HfPd5Cu2 (I4/mmm)

The starting structure is a guess, made by putting other elements into another crystal's structure, and relaxing or resizing it with learned potentials.

The geometry is from r2SCAN (our DFT code, 500 eV cutoff) under symmetry constraints. Values from PBEsol (our DFT code) and the machine-learned potential PET-OMat-S follow a separate relaxation.

Computing times, on virtual CPUs of a shared AMD EPYC server
Method | k-points | One run
r2SCAN (our DFT code) | 9×9×9 | 68 s on 1 CPU
r2SCAN (VASP) | 9×9×9 | not given
PBEsol (our DFT code) | 9×9×9 | 1.8 min on 1 CPU
r2SCAN+SOC (our DFT code) | 9×9×9 | 86 s on 2 CPUs
HSE06 (our DFT code) | 9×9×9 | 53 s on 16 CPUs
PET-OMat-S | n/a | under 1 s on 1 CPU
One run is the wall time to compute the 8-atom cell from scratch, at fixed geometry with those k-points, plus any analysis of its bands, orbitals and charges, which differs between methods.

The density of states is a broadened average over interpolated bands, and can be 20% or more from the value at the Fermi level itself.

Tetragonal, I4/mmm (No. 139), with a = 4.047 Å, c = 14.188 Å
Cu 4e (0, 0, 0.2508)
Pd 2b (0, 0, 1/2), 8g (0, 1/2, 0.1346)
Hf 2a (0, 0, 0)

Formation energy (eV/atom): r2SCAN gives −0.519, PBEsol gives −0.512, PET-OMat-S gives −0.511
Volume per atom (Å³): r2SCAN gives 14.53, PBEsol gives 14.26, PET-OMat-S gives 14.89
Bulk modulus (GPa): PBEsol gives 193, PET-OMat-S gives 162
Density of states at E_F (states/eV per atom): r2SCAN gives 0.21, PBEsol gives 0.20
Shear modulus (GPa): PBEsol gives 75, PET-OMat-S gives 62
Debye temperature from elasticity (K): PBEsol gives 342, PET-OMat-S gives 314
Highest phonon at Γ (cm⁻¹): PBEsol gives 227, PET-OMat-S gives 211

It has no band gap in r2SCAN. It has none in HSE06 either.

At 0 K, PBEsol finds no imaginary vibration at the zone centre.